Relaxed structures: P-3m1 MgBr2(0001) on C2/m In2Ge2O7(010)

8 cells of MgBr2(0001) on 3 of In2Ge2O7(010), with [11-20] along [101]; the film is strained by −0.5% and −3.9% in the plane and +1.8% along its normal. The learned potential PET-MAD placed the film on the substrate, for up to three pairs of terminations. DFT then relaxed up to 6 Å on each side of the interface, with the rest of the substrate held and the rest of the film rigid, and the same atoms of each slab alone.

The interface (48 Br, 30 Ge, 30 In, 24 Mg and 105 O atoms), relaxed in r2SCAN+rVV10:
237
Lattice="3.5105 6.5385 0 -11.305 6.5385 0 0 0 53.76" pbc="T T F"
O 0.713 1.854 7.233
O -7.083 4.686 7.229
O -2.145 4.686 7.229
O -5.653 8.393 7.233
O -0.715 8.393 7.233
O -8.512 11.224 7.229
In -5.653 3.272 7.444
In -0.715 3.272 7.444
In -7.081 9.811 7.444
O -8.835 6.54 8.312
O -3.897 6.54 8.312
O 1.042 6.54 8.312
Ge -7.989 5.064 8.697
Ge -3.05 5.064 8.697
Ge 1.888 5.064 8.697
Ge -9.682 8.016 8.697
Ge -4.744 8.017 8.697
Ge 0.195 8.017 8.697
O -1.941 2.545 8.993
O -4.426 3.999 8.994
O 0.513 3.999 8.994
O -8.307 9.083 8.993
O -3.369 9.083 8.993
O -5.854 10.538 8.994
O 0.666 1.473 10.18
O -7.033 5.066 10.179
O -2.095 5.066 10.179
O -5.701 8.011 10.18
O -0.762 8.011 10.18
O -8.461 11.605 10.179
In -5.653 3.271 10.594
In -0.714 3.271 10.594
In -7.081 9.809 10.594
In -0.001 0.001 11.537
In -6.367 6.539 11.537
In -1.429 6.539 11.537
O -1.387 1.701 11.822
O -4.981 4.838 11.823
O -0.042 4.838 11.823
O -7.754 8.24 11.822
O -2.815 8.24 11.822
O -6.409 11.377 11.823
Ge -2.392 1.733 13.257
O -3.183 3.269 13.257
O 1.755 3.269 13.257
Ge -3.974 4.805 13.257
Ge 0.964 4.805 13.257
O -7.582 5.948 13.257
O -2.644 5.948 13.257
O 2.294 5.948 13.257
O -10.089 7.129 13.257
O -5.151 7.129 13.257
O -0.212 7.129 13.257
Ge -8.759 8.272 13.257
Ge -3.82 8.272 13.257
O -4.611 9.808 13.257
Ge -5.402 11.344 13.257
O -1.421 1.696 14.721
O -4.946 4.842 14.721
O -0.007 4.842 14.721
O -7.787 8.235 14.721
O -2.849 8.235 14.721
O -6.374 11.38 14.721
In 0 0 14.962
In -6.367 6.538 14.962
In -1.428 6.538 14.962
In -5.652 3.269 15.957
In -0.714 3.269 15.957
In -7.08 9.808 15.957
O 0.707 1.573 16.198
O -7.073 4.966 16.198
O -2.135 4.966 16.198
O -5.66 8.111 16.198
O -0.721 8.111 16.198
O -8.501 11.504 16.198
O -1.93 2.679 17.661
O -4.436 3.86 17.661
O 0.502 3.86 17.661
Ge -8.045 5.003 17.661
Ge -3.106 5.003 17.661
Ge 1.832 5.003 17.661
O -8.836 6.538 17.661
O -3.897 6.538 17.661
O 1.041 6.538 17.661
Ge -9.627 8.074 17.661
Ge -4.688 8.074 17.661
Ge 0.25 8.074 17.661
O -8.297 9.217 17.661
O -3.358 9.217 17.661
O -5.864 10.398 17.661
O 0.707 1.573 19.125
O -7.073 4.966 19.125
O -2.135 4.966 19.125
O -5.66 8.111 19.125
O -0.721 8.111 19.125
O -8.501 11.504 19.125
In -5.652 3.269 19.366
In -0.714 3.269 19.366
In -7.08 9.808 19.366
In 0 0 20.361
In -6.367 6.538 20.361
In -1.428 6.538 20.361
O -1.421 1.696 20.602
O -4.946 4.842 20.602
O -0.007 4.842 20.602
O -7.787 8.235 20.602
O -2.849 8.235 20.602
O -6.374 11.38 20.602
Ge -2.392 1.733 22.066
O -3.183 3.269 22.066
O 1.755 3.269 22.066
Ge -3.974 4.805 22.066
Ge 0.964 4.805 22.066
O -7.582 5.948 22.066
O -2.644 5.948 22.066
O 2.294 5.948 22.066
O -10.089 7.129 22.066
O -5.151 7.129 22.066
O -0.212 7.129 22.066
Ge -8.759 8.272 22.066
Ge -3.82 8.272 22.066
O -4.611 9.808 22.066
Ge -5.402 11.344 22.066
O -1.383 1.703 23.499
O -4.984 4.835 23.499
O -0.041 4.836 23.501
O -7.759 8.238 23.503
O -2.819 8.24 23.503
O -6.401 11.377 23.503
In -11.302 6.54 23.784
In -6.369 6.537 23.785
In -1.428 6.539 23.78
In -0.711 3.27 24.732
In -7.08 9.808 24.73
In -2.148 9.806 24.732
O 0.685 1.466 25.142
O -7.052 5.069 25.139
O -2.129 5.07 25.115
O -5.683 8.025 25.115
O -0.727 8.014 25.107
O -8.482 11.588 25.104
O -1.924 2.555 26.337
O -4.44 3.98 26.334
O 0.493 4.014 26.34
O -8.297 9.084 26.344
O -3.35 9.059 26.345
O -5.864 10.534 26.345
Ge -7.994 5.065 26.63
Ge -3.073 5.07 26.602
Ge 1.892 5.063 26.599
Ge -9.675 8.012 26.632
Ge -4.752 8.017 26.61
Ge 0.213 8.011 26.597
O -8.83 6.54 27.047
O -3.955 6.52 27.004
O 1.084 6.553 26.989
In -0.722 3.286 27.902
In -7.085 9.812 27.905
In -2.128 9.795 27.901
O 0.728 1.863 28.09
O -7.083 4.683 28.085
O -2.163 4.725 28.061
O -0.703 8.342 28.057
O -5.674 8.358 28.074
O -8.488 11.273 28.061
Br -4.955 3.365 30.744
Br 0.564 6.519 30.714
Br -3.171 6.597 30.689
Br -1.194 3.257 30.763
Br -10.552 6.512 30.795
Br -6.876 6.583 30.776
Br -8.784 9.784 30.809
Br -5.126 9.884 30.797
Mg -1.325 7.627 32.198
Mg -1.119 1.034 32.276
Mg 0.655 4.406 32.299
Mg -6.837 4.466 32.331
Mg -3.095 4.484 32.253
Mg -8.733 7.624 32.324
Mg -5.043 7.677 32.252
Mg -6.979 10.932 32.365
Br -3.023 2.244 33.712
Br 0.666 2.22 33.814
Br -4.945 5.506 33.815
Br -1.254 5.493 33.786
Br -3.181 8.766 33.767
Br -8.67 5.495 33.91
Br 2.431 5.476 33.879
Br -6.9 8.748 33.862
Br -4.852 3.348 37.108
Br -1.148 3.348 37.108
Br -10.505 6.617 37.108
Br -6.801 6.617 37.108
Br -3.097 6.617 37.108
Br 0.607 6.617 37.108
Br -8.749 9.886 37.108
Br -5.045 9.886 37.108
Mg -1.076 1.174 38.635
Mg -6.729 4.443 38.635
Mg -3.025 4.443 38.635
Mg 0.679 4.443 38.635
Mg -8.678 7.712 38.635
Mg -4.974 7.712 38.635
Mg -1.27 7.712 38.635
Mg -6.922 10.981 38.635
Br -2.953 2.268 40.161
Br 0.751 2.268 40.161
Br -8.606 5.537 40.161
Br -4.902 5.537 40.161
Br -1.198 5.537 40.161
Br 2.506 5.537 40.161
Br -6.85 8.806 40.161
Br -3.147 8.806 40.161
Br -4.826 3.364 43.471
Br -1.122 3.364 43.471
Br -10.478 6.633 43.471
Br -6.774 6.633 43.471
Br -3.07 6.633 43.471
Br 0.634 6.633 43.471
Br -8.723 9.902 43.471
Br -5.019 9.902 43.471
Mg -1.05 1.191 44.999
Mg -6.702 4.46 44.999
Mg -2.999 4.46 44.999
Mg 0.705 4.46 44.999
Mg -8.651 7.729 44.999
Mg -4.947 7.729 44.999
Mg -1.243 7.729 44.999
Mg -6.896 10.999 44.999
Br -2.922 2.287 46.534
Br 0.782 2.287 46.534
Br -8.575 5.557 46.534
Br -4.871 5.557 46.534
Br -1.167 5.557 46.534
Br 2.537 5.557 46.534
Br -6.819 8.826 46.534
Br -3.115 8.826 46.534

The strained slab of P-3m1 MgBr2(0001) alone (48 Br and 24 Mg atoms), relaxed in r2SCAN+rVV10:
72
Lattice="3.5105 6.5385 0 -11.305 6.5385 0 0 0 28.8" pbc="T T F"
Br -4.906 3.323 6.508
Br -1.203 3.323 6.509
Br -10.559 6.592 6.51
Br -6.855 6.592 6.509
Br -3.151 6.592 6.509
Br 0.552 6.593 6.509
Br -8.804 9.862 6.51
Br -5.1 9.861 6.51
Mg -1.13 1.153 8.043
Mg -6.782 4.422 8.041
Mg -3.078 4.422 8.043
Mg 0.625 4.423 8.043
Mg -8.73 7.692 8.044
Mg -5.027 7.691 8.044
Mg -1.323 7.692 8.042
Mg -6.975 10.961 8.044
Br -3.003 2.248 9.57
Br 0.701 2.247 9.569
Br -8.655 5.515 9.57
Br -4.952 5.515 9.57
Br -1.247 5.516 9.57
Br 2.456 5.515 9.57
Br -6.899 8.785 9.571
Br -3.196 8.784 9.569
Br -4.848 3.365 12.866
Br -1.144 3.365 12.866
Br -10.501 6.635 12.866
Br -6.797 6.635 12.866
Br -3.093 6.635 12.866
Br 0.611 6.635 12.866
Br -8.745 9.904 12.866
Br -5.042 9.904 12.866
Mg -1.073 1.191 14.393
Mg -6.725 4.46 14.393
Mg -3.021 4.46 14.393
Mg 0.683 4.46 14.393
Mg -8.674 7.73 14.393
Mg -4.97 7.73 14.393
Mg -1.266 7.73 14.393
Mg -6.918 10.999 14.393
Br -2.949 2.285 15.919
Br 0.754 2.285 15.919
Br -8.602 5.555 15.919
Br -4.898 5.555 15.919
Br -1.194 5.555 15.919
Br 2.51 5.555 15.919
Br -6.847 8.824 15.919
Br -3.143 8.824 15.919
Br -4.822 3.381 19.229
Br -1.118 3.381 19.229
Br -10.474 6.65 19.229
Br -6.77 6.65 19.229
Br -3.067 6.65 19.229
Br 0.637 6.65 19.229
Br -8.719 9.92 19.229
Br -5.015 9.92 19.229
Mg -1.046 1.208 20.757
Mg -6.699 4.478 20.757
Mg -2.995 4.478 20.757
Mg 0.709 4.478 20.757
Mg -8.647 7.747 20.757
Mg -4.943 7.747 20.757
Mg -1.24 7.747 20.757
Mg -6.892 11.016 20.757
Br -2.918 2.305 22.292
Br 0.786 2.305 22.292
Br -8.571 5.574 22.292
Br -4.867 5.574 22.292
Br -1.163 5.574 22.292
Br 2.541 5.574 22.292
Br -6.816 8.843 22.292
Br -3.112 8.843 22.292
